Relaxed structures: amorphous Fe70Si20P10

A learned potential made each cell by melting and quenching, and DFT then relaxed it at 0 K.

A cell of the glass, with its volume free (70 Fe, 10 P and 20 Si atoms), relaxed in r2SCAN:
100
Lattice="10.5459 0 0 0 10.5459 0 0 0 10.5459" pbc="T T T"
Fe 8.517 6.998 0.056
Fe 3.33 10.225 0.24
Fe 0.02 3.097 0.646
Fe 2.567 3.598 0.622
Si 2.233 8.229 0.647
Si 1.613 1.263 0.843
Fe 9.69 0.809 0.879
Fe 8.186 9.343 0.864
Fe 4.919 3.802 0.961
Fe 5.68 10.018 0.964
Fe 6.433 7.699 1.122
Fe 10.394 8.438 1.13
Fe 7.798 2.926 1.296
Fe 7.214 5.367 1.304
Si 4.771 6.045 1.348
Fe 9.872 5.591 1.696
Fe 1.87 6.28 1.913
Si 5.582 1.736 2.091
Fe 3.981 7.978 2.237
Fe 1.627 9.883 2.245
Fe 7.69 0.632 2.383
Fe 3.179 1.999 2.448
Si 1.248 4.027 2.664
Fe 8.526 7.46 2.716
Fe 9.541 3.187 2.814
Si 9.719 9.926 2.836
Si 4.052 10.214 2.792
P 5.912 4.25 2.896
Si 6.448 8.994 3.046
Fe 3.624 4.697 3.059
Fe 0.792 1.526 3.157
Si 0.407 7.63 3.226
Fe 5.917 6.641 3.344
Fe 7.221 2.62 3.747
Fe 7.915 5.022 3.659
Fe 2.48 8.432 4.142
Fe 10.198 5.472 4.21
Fe 6.127 0.488 4.397
Fe 4.607 2.514 4.402
Fe 1.949 5.835 4.366
Fe 9.092 1.175 4.533
Fe 2.928 0.592 4.563
Si 4.089 6.555 4.644
Fe 8.18 9.459 4.616
Fe 2.179 3.227 4.656
Fe 0.614 9.866 4.747
Si 7.557 7.13 4.896
Fe 4.765 8.899 4.935
P 9.196 3.531 5.007
Fe 5.757 4.729 5.116
Fe 9.834 7.783 5.264
P 0.788 1.624 5.507
Fe 7.336 2.899 6.08
P 0.836 6.403 6.225
Fe 0.53 4.143 6.334
Fe 3.537 4.723 6.274
Fe 8.12 5.38 6.277
Si 2.648 9.546 6.307
Fe 5.757 6.875 6.392
Si 9.592 10.047 6.446
Fe 4.929 0.522 6.514
Fe 2.888 7.266 6.469
Fe 7.468 0.424 6.574
Fe 2.898 1.915 6.586
Si 5.043 2.887 6.672
P 6.272 9.133 6.848
Fe 9.573 1.955 6.978
Fe 8.279 8.196 7.106
Fe 1.033 0.305 7.364
Fe 0.462 8.37 7.491
Fe 6.072 4.701 7.652
Fe 4.357 8.753 7.742
P 8.732 3.897 7.819
P 2.227 3.562 7.911
Fe 9.865 6.089 8.016
Fe 1.815 5.728 8.211
Si 4.219 6.286 8.177
Fe 6.591 1.961 8.251
Si 3.346 0.266 8.363
Si 7.571 6.372 8.388
Fe 0.2 3.651 8.735
Fe 8.866 10.535 8.743
Si 2.444 8.059 8.758
Fe 4.147 3.933 9.03
Fe 5.608 10.398 9.005
P 0.033 1.439 9.135
Fe 2.171 1.878 9.276
Fe 7.003 8.546 9.279
P 9.521 8.523 9.321
Fe 8.599 2.436 9.551
Fe 5.874 5.931 9.827
Fe 0.939 9.88 9.818
Si 6.501 3.654 9.888
Fe 0.611 7.119 9.909
Fe 8.852 4.743 10.065
Fe 4.551 8.08 10.134
Fe 4.555 1.729 10.299
Fe 3.095 6.01 10.307
Si 7.283 0.812 10.44
P 0.896 5.047 10.391

A cell of the glass, with its volume free (70 Fe, 10 P and 20 Si atoms), relaxed in r2SCAN:
100
Lattice="10.5557 0 0 0 10.5557 0 0 0 10.5557" pbc="T T T"
Si 6.15 9.226 0.049
Fe 2.632 1.801 0.083
Fe 10.097 5.35 0.204
Fe 3.87 3.976 0.344
Fe 1.856 5.866 0.464
P 10.121 2.976 0.557
P 4.155 6.344 0.569
Fe 8.325 9.017 0.615
Fe 7.934 3.011 0.685
Fe 0.169 7.838 0.683
Fe 6.436 7.067 0.785
P 1.81 9.684 1.104
Fe 0.731 1.144 1.275
Fe 5.962 4.751 1.34
P 8.577 6.847 1.381
Fe 5.327 2.201 1.483
Fe 4.377 8.494 1.511
Fe 1.169 3.805 1.82
P 9.431 10.364 1.909
Fe 7.431 0.84 2.096
Si 3.097 2.67 2.347
Fe 9.147 4.676 2.321
Fe 3.079 0.238 2.466
Fe 3.144 5.401 2.541
Si 0.607 6.108 2.516
Si 5.352 10.537 2.468
Fe 9.451 2.174 2.738
Fe 6.818 8.622 2.676
Si 7.204 3.375 2.8
Fe 1.985 8.065 2.796
Fe 9.597 8.197 2.819
Si 5.18 6.655 2.903
Fe 0.678 10.245 3.238
Fe 7.456 6.14 3.414
Fe 5.031 4.003 3.527
Fe 1.3 1.888 3.899
Fe 4.272 8.871 3.879
Si 0.164 4.046 3.999
Fe 8.836 10.408 4.112
Fe 4.176 1.521 4.175
Fe 6.723 1.747 4.328
Fe 2.584 3.881 4.373
Fe 9.699 6.197 4.51
Si 8.227 8.258 4.698
Fe 6.333 9.985 4.708
Fe 8.299 4.102 4.759
Fe 1.519 6.058 4.781
Fe 0.188 8.585 4.934
Si 9.046 1.958 5.05
Fe 3.984 6.12 4.995
Fe 6.017 7.493 4.984
Fe 2.451 10.309 4.996
P 2.51 8.059 5.112
Si 6.198 5.097 5.518
Fe 0.241 0.588 5.817
Fe 4.6 3.252 5.818
P 2.619 1.836 5.96
Fe 0.85 3.283 6.175
Si 5.384 0.96 6.308
Fe 7.966 6.596 6.301
Fe 4.283 8.919 6.439
Fe 7.876 0.377 6.513
Fe 6.963 2.916 6.557
P 2.738 4.806 6.559
Si 0.175 6.878 6.665
Si 9.449 4.69 6.778
Fe 9.187 8.744 6.926
Si 6.718 8.756 6.898
Fe 1.281 9.218 6.994
Fe 2.672 6.999 7.119
Fe 9.514 2.359 7.264
Fe 5.376 6.592 7.263
Fe 3.052 0.636 7.934
Fe 7.288 4.946 7.88
Si 10.014 0.152 8.018
Fe 2.855 3.078 8.026
Si 5.007 3.986 7.971
Fe 0.856 4.885 8.145
Fe 5.326 10.199 8.341
P 3.005 8.992 8.47
Si 7.655 1.731 8.559
Fe 9.354 6.293 8.587
Fe 7.778 9.955 8.789
Fe 3.21 5.557 8.921
Fe 1.025 7.347 8.908
Fe 7.258 7.517 8.914
Fe 0.704 1.964 9.004
Fe 9.074 3.673 9.131
Fe 4.775 7.866 9.237
Si 9.634 8.663 9.322
Si 4.573 1.86 9.372
Fe 5.534 5.604 9.524
Fe 1.259 10.103 9.534
Fe 6.366 3.31 9.673
P 1.779 3.844 9.941
Si 7.739 5.338 10.233
Fe 6.511 0.886 10.376
Fe 9.29 0.912 10.355
Fe 2.673 7.994 10.482
Fe 3.984 10.336 10.507

A cell of the glass, with its volume free (70 Fe, 10 P and 20 Si atoms), relaxed in r2SCAN:
100
Lattice="10.5842 0 0 0 10.5842 0 0 0 10.5842" pbc="T T T"
Fe 5.485 2.052 0.102
Si 4.408 4.16 0.094
P 1.282 6.486 0.062
Fe 1.361 8.819 0.224
Si 7.702 2.862 0.291
Fe 3.36 0.47 0.523
Fe 3.493 6.823 0.548
Fe 2.141 4.479 0.722
Fe 10.089 5.216 0.704
Fe 7.651 0.492 0.886
Si 5.925 6.545 0.853
Fe 9.203 7.472 1.283
Fe 9.775 1.856 1.574
Si 1.855 2.301 1.572
Fe 6.216 4.256 1.67
Si 5.526 0.436 1.88
Fe 3.101 9.001 1.858
Fe 0.952 0.148 1.951
Fe 6.75 8.592 1.951
Fe 4.193 2.652 2.069
Fe 9.223 9.805 2.175
P 8.507 4.291 2.311
Si 3.894 5.149 2.273
Fe 1.736 6.457 2.433
Fe 0.277 3.938 2.514
Si 0.538 8.469 2.55
Fe 7.204 2.195 2.678
Fe 4.672 7.177 2.933
Fe 7.116 6.187 3.049
Si 3.092 0.541 3.05
Fe 2.464 3.877 3.445
Si 8.724 8.048 3.534
Fe 4.811 9.507 3.483
Fe 9.556 5.825 3.554
Fe 7.297 10.309 3.642
Si 9.471 0.802 3.835
Fe 1.044 1.863 3.781
Fe 5.344 1.335 4.042
Fe 5.134 4.087 4.017
Si 2.611 8.31 3.997
Fe 9.2 3.146 4.284
Fe 1.031 10.069 4.332
P 0.866 5.124 4.524
Fe 6.617 8.065 4.508
Fe 3.046 6.056 4.663
Fe 0.479 7.394 4.796
Si 3.459 2.39 4.876
P 6.906 2.993 4.889
Si 5.412 6.106 5.153
Fe 7.529 5.185 5.316
Fe 4.348 8.16 5.382
Fe 3.365 0.019 5.461
Fe 7.839 1.086 5.724
Fe 8.679 7.243 5.684
Fe 5.695 10.135 5.72
Fe 1.408 3.333 5.763
Fe 10.356 1.546 5.863
Fe 10.007 9.46 6.008
P 7.746 9.388 6.105
Fe 3.839 4.322 6.309
Fe 2.057 8.464 6.405
Fe 5.382 1.895 6.453
P 1.357 0.165 6.634
Fe 9.973 4.63 6.572
Fe 1.672 5.787 6.725
Fe 6.271 7.673 6.972
Fe 2.999 1.825 7.141
Si 3.81 6.717 7.079
Fe 7.305 3.636 7.167
Si 10.54 7.287 7.25
P 9.044 2.188 7.526
Fe 5.783 5.409 7.533
Si 4.252 9.161 7.515
Fe 8.253 6.066 7.81
Si 2.104 3.804 7.964
Fe 8.646 8.559 8.028
Fe 6.417 9.951 7.96
Fe 0.723 1.882 8.177
Fe 4.779 3.34 8.438
Fe 0.366 9.518 8.374
Si 4.637 0.966 8.653
Fe 2.162 7.576 8.723
Fe 2.595 10.389 8.66
Fe 6.988 1.746 8.756
Fe 0.487 5.334 8.812
Fe 3.398 5.404 8.972
Fe 8.933 3.882 9.072
Fe 5.109 7.368 9.227
P 7.995 10.318 9.368
Fe 10.091 7.425 9.594
Fe 9.385 1.54 9.718
Fe 6.496 4.755 9.718
Fe 2.815 2.476 9.834
P 8.423 5.949 10.102
Fe 7.389 8.081 10.099
P 3.638 8.915 10.143
Si 1.001 0.646 10.222
Si 0.389 3.247 10.258
Fe 5.726 10.021 10.283
Fe 9.748 9.702 10.518

A cell of the glass, with its volume free (70 Fe, 10 P and 20 Si atoms), relaxed in r2SCAN:
100
Lattice="10.5656 0 0 0 10.5656 0 0 0 10.5656" pbc="T T T"
Si 5.551 4.016 0.029
Fe 8.466 0.014 0.083
Fe 4.863 1.793 0.272
Fe 8.091 4.729 0.406
Si 9.672 2.421 0.506
Fe 10.308 8.773 0.462
Si 8.087 7.988 0.587
Si 4.223 7.781 0.691
Fe 1.71 2.001 1.144
Fe 0.091 4.532 1.148
Fe 6.217 10.38 1.204
Si 0.945 6.875 1.342
Fe 2.53 5.006 1.437
Fe 2.115 9.397 1.405
Si 10.522 0.151 1.775
P 3.74 0.683 1.788
Fe 4.86 5.539 1.781
Fe 6.308 7.854 1.897
Fe 8.248 1.222 2.135
Fe 3.938 3.035 2.117
Fe 6.574 3.248 2.074
Si 7.215 5.763 2.288
Fe 9.305 6.856 2.326
Fe 8.541 9.329 2.534
Fe 4.27 9.315 2.608
Fe 8.83 4.059 2.724
Fe 2.743 7.231 2.699
Fe 10.45 2.277 2.794
Fe 0.495 8.642 3.026
Fe 5.629 1.231 3.104
Si 1.791 3.448 3.244
Fe 1.942 0.701 3.286
Fe 0.711 5.651 3.476
P 6.278 9.462 3.467
Si 4.825 7.149 3.646
Fe 3.591 4.932 3.879
P 2.48 9.139 3.993
P 8.607 2.153 4.089
P 5.279 3.242 4.092
Fe 6.085 5.241 4.163
Fe 7.226 7.496 4.212
Fe 10.194 0.137 4.313
Fe 8.729 5.708 4.548
Si 9.445 8.231 4.599
Fe 7.673 0.105 4.67
Fe 3.361 2.339 4.715
Fe 4.637 10.426 4.826
Fe 10.205 3.77 4.897
Si 2.424 6.699 4.991
Si 1.072 1.92 5.234
Fe 7.32 3.492 5.323
Fe 1.951 4.297 5.679
Fe 2.489 0.108 5.822
Fe 0.243 6.336 5.786
Fe 4.649 6.629 5.877
Fe 0.942 8.747 5.878
Fe 5.956 8.684 5.87
Fe 9.038 1.762 6.225
Si 6.9 5.721 6.222
Fe 4.701 3.941 6.28
P 4.513 1.494 6.397
Si 3.524 8.585 6.387
Fe 9.053 9.796 6.626
Fe 8.673 7.31 6.653
Fe 6.708 0.807 6.789
Fe 8.947 4.629 6.842
Fe 0.511 0.586 7.24
Si 0.216 3.115 7.262
Fe 2.569 2.209 7.352
Fe 2.21 6.729 7.489
Fe 4.71 10.195 7.715
Si 7.61 2.794 7.783
P 4.765 5.652 7.824
P 7.047 9.352 7.751
Fe 6.375 7.245 7.851
Si 2.694 4.406 8.006
Si 10.504 5.912 8.025
Fe 0.414 8.212 8.204
Fe 2.353 9.657 8.174
Fe 5.194 2.483 8.347
Fe 6.511 4.569 8.568
Fe 4.187 7.864 8.695
Fe 9.379 1.612 8.781
Si 8.151 6.018 8.769
P 9.826 10.016 8.859
Fe 8.522 8.275 8.966
Fe 9.517 4.048 9.198
Si 6.202 0.512 9.419
P 2.874 1.256 9.397
Fe 1.017 2.732 9.463
Fe 1.396 5.409 9.79
Fe 3.862 5.708 9.856
Fe 6.204 8.811 9.9
Fe 2.071 7.883 9.995
Fe 1.002 0.082 10.068
Fe 3.263 3.419 10.082
Fe 7.384 2.362 10.242
Fe 9.841 6.481 10.297
Fe 3.92 10.011 10.32
Fe 6.174 6.428 10.39
